Relaxed structures: P-3m1 Pd3P2S8(0001) on R-3m SnSb2Te4(0001)

3 cells of Pd3P2S8(0001) on 7 of SnSb2Te4(0001), with [01-10] along [41-50]; the film is strained by −3.6% and −3.6% in the plane and +2.8% along its normal. The learned potential PET-MAD placed the film on the substrate, for up to three pairs of terminations. DFT then relaxed up to 6 Å on each side of the interface, with the rest of the substrate held and the rest of the film rigid, and the same atoms of each slab alone.

The interface (18 P, 27 Pd, 72 S, 28 Sb, 14 Sn and 56 Te atoms), relaxed in r2SCAN+rVV10:
215
Lattice="-2.1665 11.2573 0 -8.6659 -7.5049 0 0 0 67.2" pbc="T T F"
Te -8.664 -2.498 7.636
Te -4.331 -2.498 7.636
Te -6.498 1.255 7.636
Te -2.165 1.255 7.636
Te -8.664 5.007 7.636
Te -4.331 5.007 7.636
Te -2.165 8.76 7.636
Sb -8.662 -7.498 9.301
Sb -6.495 -3.746 9.301
Sb -8.662 0.007 9.301
Sb -4.329 0.007 9.301
Sb -6.495 3.759 9.301
Sb -2.162 3.759 9.301
Sb -4.329 7.511 9.301
Te -8.668 -5.001 11.284
Te -6.501 -1.249 11.284
Te -2.168 -1.249 11.284
Te -8.668 2.504 11.284
Te -4.335 2.504 11.284
Te -6.501 6.256 11.284
Te -2.168 6.256 11.284
Sn -8.666 -2.502 13.157
Sn -4.333 -2.502 13.157
Sn -6.499 1.251 13.157
Sn -2.167 1.251 13.157
Sn -8.666 5.003 13.157
Sn -4.333 5.003 13.157
Sn -2.167 8.756 13.157
Te -6.499 -3.752 15.038
Te -8.666 0 15.038
Te -4.333 0 15.038
Te 0 0 15.038
Te -6.499 3.752 15.038
Te -2.167 3.752 15.038
Te -4.333 7.505 15.038
Sb -8.666 -5.003 17.013
Sb -6.499 -1.251 17.013
Sb -2.167 -1.251 17.013
Sb -8.666 2.502 17.013
Sb -4.333 2.502 17.013
Sb -6.499 6.254 17.013
Sb -2.167 6.254 17.013
Te -8.666 -2.502 18.671
Te -4.333 -2.502 18.671
Te -6.499 1.251 18.671
Te -2.167 1.251 18.671
Te -8.666 5.003 18.671
Te -4.333 5.003 18.671
Te -2.167 8.756 18.671
Te -6.499 -3.752 21.747
Te -8.666 0 21.747
Te -4.333 0 21.747
Te 0 0 21.747
Te -6.499 3.752 21.747
Te -2.167 3.752 21.747
Te -4.333 7.505 21.747
Sb -8.666 -5.003 23.405
Sb -6.499 -1.251 23.405
Sb -2.167 -1.251 23.405
Sb -8.666 2.502 23.405
Sb -4.333 2.502 23.405
Sb -6.499 6.254 23.405
Sb -2.167 6.254 23.405
Te -8.666 -2.502 25.38
Te -4.333 -2.502 25.38
Te -6.499 1.251 25.38
Te -2.167 1.251 25.38
Te -8.666 5.003 25.38
Te -4.333 5.003 25.38
Te -2.167 8.756 25.38
Sn -6.499 -3.752 27.261
Sn -8.666 0 27.261
Sn -4.333 0 27.261
Sn 0 0 27.261
Sn -6.499 3.752 27.261
Sn -2.167 3.752 27.261
Sn -4.333 7.505 27.261
Te -8.684 -4.997 29.142
Te -6.501 -1.275 29.14
Te -8.675 2.496 29.139
Te -4.328 2.495 29.141
Te -6.495 6.258 29.14
Te -2.153 6.26 29.144
Te -2.169 -1.252 29.152
Sb -4.333 -2.498 31.149
Sb -6.504 1.229 31.079
Sb -2.172 1.254 31.149
Sb -8.688 5.02 31.081
Sb -4.318 5.017 31.091
Sb -2.174 8.764 31.144
Sb -8.67 -2.498 31.157
Te -6.506 3.745 32.648
Te -8.649 -7.491 32.783
Te -6.492 -3.764 32.789
Te -8.661 0.018 32.783
Te -4.35 0.008 32.788
Te -2.178 3.755 32.795
Te -4.334 7.495 32.792
S -8.56 -2.336 35.894
S -2.071 -1.087 35.891
S -6.375 3.957 35.95
P -8.559 -2.328 37.791
P -2.063 -1.077 37.789
P -6.384 3.943 37.847
S -8.214 -4.114 38.879
S -7.181 -1.133 38.871
S -3.781 -0.477 38.875
S -0.685 0.118 38.868
S -6.045 2.145 38.906
S -8.114 4.532 38.91
S -5.006 5.132 38.921
S -1.612 5.777 38.874
S -3.881 8.395 38.876
Pd -6.757 -2.947 40.295
Pd -3.5 -2.32 40.296
Pd -8.918 -0.45 40.292
Pd -2.419 0.8 40.292
Pd -7.837 2.681 40.314
Pd -4.582 3.306 40.319
Pd -1.334 3.934 40.295
Pd -6.753 5.812 40.321
Pd -2.423 9.561 40.292
S -6.334 -4.761 41.719
S -5.292 -1.781 41.705
S -7.558 0.825 41.715
S -4.154 1.478 41.717
S -1.057 2.082 41.704
S -9.633 3.221 41.715
S -3.117 4.476 41.719
S -5.384 7.096 41.72
S -1.993 7.741 41.703
P -4.947 -3.573 42.782
P -9.28 1.43 42.782
P -2.78 2.681 42.782
S -8.563 -2.322 43.367
S -2.063 -1.072 43.367
S -6.396 3.932 43.367
S -4.948 -3.573 44.691
S -9.281 1.43 44.691
S -2.781 2.681 44.691
P -8.559 -2.324 45.275
P -2.059 -1.073 45.275
P -6.392 3.93 45.275
S -8.213 -4.118 46.344
S -7.18 -1.122 46.342
S -3.783 -0.476 46.348
S -0.681 0.129 46.342
S -6.046 2.136 46.344
S -8.116 4.527 46.348
S -5.014 5.132 46.342
S -1.617 5.778 46.348
S -3.88 8.39 46.344
Pd -6.757 -2.952 47.76
Pd -3.506 -2.32 47.761
Pd -8.913 -0.444 47.76
Pd -2.413 0.807 47.76
Pd -7.838 2.683 47.761
Pd -4.59 3.302 47.76
Pd -1.339 3.934 47.761
Pd -6.746 5.811 47.76
Pd -2.424 9.556 47.76
S -6.319 -4.779 49.174
S -5.309 -1.781 49.178
S -7.545 0.844 49.179
S -4.152 1.475 49.174
S -1.046 2.095 49.179
S -9.642 3.222 49.178
S -3.143 4.473 49.178
S -5.379 7.098 49.179
S -1.986 7.729 49.174
P -4.947 -3.573 50.245
P -9.28 1.43 50.245
P -2.78 2.681 50.245
S -8.563 -2.322 50.829
S -2.063 -1.072 50.829
S -6.396 3.932 50.829
S -4.948 -3.573 52.154
S -9.281 1.43 52.154
S -2.781 2.681 52.154
P -8.559 -2.324 52.737
P -2.059 -1.073 52.737
P -6.392 3.93 52.737
S -8.214 -4.118 53.807
S -7.177 -1.126 53.804
S -3.784 -0.471 53.807
S -0.677 0.125 53.804
S -6.047 2.136 53.807
S -8.117 4.532 53.807
S -5.01 5.128 53.804
S -1.617 5.782 53.807
S -3.881 8.39 53.807
Pd -6.751 -2.947 55.208
Pd -3.503 -2.321 55.211
Pd -8.917 -0.443 55.21
Pd -2.418 0.808 55.21
Pd -7.836 2.683 55.211
Pd -4.585 3.307 55.208
Pd -1.337 3.933 55.211
Pd -6.751 5.811 55.21
Pd -2.418 9.562 55.208
S -6.325 -4.764 56.62
S -5.295 -1.778 56.619
S -7.554 0.835 56.62
S -4.159 1.49 56.62
S -1.055 2.086 56.62
S -9.627 3.226 56.619
S -3.128 4.476 56.619
S -5.388 7.089 56.62
S -1.992 7.744 56.62
P -4.947 -3.567 57.698
P -9.279 1.436 57.698
P -2.78 2.686 57.698
S -4.943 -3.57 59.596
S -9.275 1.434 59.596
S -2.776 2.685 59.596

The strained slab of P-3m1 Pd3P2S8(0001) alone (18 P, 27 Pd and 72 S atoms), relaxed in r2SCAN+rVV10:
117
Lattice="-2.1665 11.2573 0 -8.6659 -7.5049 0 0 0 38.4" pbc="T T F"
S -8.559 -2.323 7.352
S -2.059 -1.072 7.352
S -6.392 3.931 7.352
P -8.558 -2.322 9.243
P -2.058 -1.071 9.243
P -6.391 3.932 9.243
S -8.213 -4.109 10.329
S -7.182 -1.13 10.328
S -3.778 -0.474 10.329
S -0.683 0.121 10.328
S -6.047 2.145 10.329
S -8.111 4.529 10.329
S -5.016 5.124 10.328
S -1.611 5.78 10.329
S -3.88 8.399 10.329
Pd -6.755 -2.945 11.744
Pd -3.499 -2.318 11.743
Pd -8.918 -0.448 11.743
Pd -2.418 0.803 11.743
Pd -7.832 2.685 11.743
Pd -4.589 3.309 11.744
Pd -1.333 3.935 11.743
Pd -6.751 5.806 11.743
Pd -2.422 9.563 11.744
S -6.327 -4.767 13.154
S -5.291 -1.78 13.155
S -7.553 0.834 13.153
S -4.16 1.487 13.154
S -1.054 2.084 13.153
S -9.624 3.223 13.155
S -3.125 4.474 13.155
S -5.387 7.088 13.153
S -1.994 7.741 13.154
P -4.945 -3.573 14.222
P -9.278 1.43 14.222
P -2.779 2.681 14.222
S -8.561 -2.322 14.806
S -2.062 -1.072 14.806
S -6.395 3.932 14.806
S -4.946 -3.573 16.13
S -9.279 1.43 16.13
S -2.78 2.681 16.13
P -8.557 -2.323 16.714
P -2.058 -1.073 16.714
P -6.391 3.931 16.714
S -8.211 -4.117 17.783
S -7.179 -1.122 17.781
S -3.781 -0.476 17.787
S -0.679 0.129 17.781
S -6.045 2.136 17.783
S -8.114 4.527 17.787
S -5.012 5.132 17.781
S -1.615 5.778 17.787
S -3.878 8.391 17.783
Pd -6.755 -2.952 19.199
Pd -3.504 -2.32 19.2
Pd -8.911 -0.443 19.199
Pd -2.412 0.807 19.199
Pd -7.837 2.683 19.2
Pd -4.589 3.302 19.199
Pd -1.338 3.934 19.2
Pd -6.745 5.811 19.199
Pd -2.422 9.556 19.199
S -6.317 -4.779 20.613
S -5.307 -1.781 20.617
S -7.544 0.844 20.618
S -4.151 1.475 20.613
S -1.044 2.095 20.618
S -9.64 3.222 20.617
S -3.141 4.473 20.617
S -5.377 7.098 20.618
S -1.984 7.729 20.613
P -4.945 -3.573 21.684
P -9.278 1.43 21.684
P -2.779 2.681 21.684
S -8.561 -2.322 22.268
S -2.062 -1.072 22.268
S -6.395 3.932 22.268
S -4.946 -3.573 23.593
S -9.279 1.43 23.593
S -2.78 2.681 23.593
P -8.557 -2.323 24.177
P -2.058 -1.073 24.177
P -6.391 3.931 24.177
S -8.212 -4.118 25.247
S -7.175 -1.125 25.243
S -3.782 -0.471 25.247
S -0.675 0.125 25.243
S -6.045 2.136 25.247
S -8.115 4.532 25.247
S -5.008 5.129 25.243
S -1.616 5.783 25.247
S -3.879 8.39 25.247
Pd -6.75 -2.946 26.647
Pd -3.501 -2.32 26.65
Pd -8.916 -0.443 26.649
Pd -2.416 0.808 26.649
Pd -7.834 2.683 26.65
Pd -4.583 3.308 26.647
Pd -1.335 3.934 26.65
Pd -6.749 5.811 26.649
Pd -2.417 9.562 26.647
S -6.324 -4.764 28.059
S -5.293 -1.777 28.058
S -7.552 0.835 28.059
S -4.157 1.49 28.059
S -1.053 2.086 28.059
S -9.626 3.226 28.058
S -3.126 4.477 28.058
S -5.386 7.089 28.059
S -1.991 7.744 28.059
P -4.945 -3.567 29.137
P -9.278 1.436 29.137
P -2.778 2.687 29.137
S -4.941 -3.569 31.035
S -9.274 1.434 31.035
S -2.775 2.685 31.035
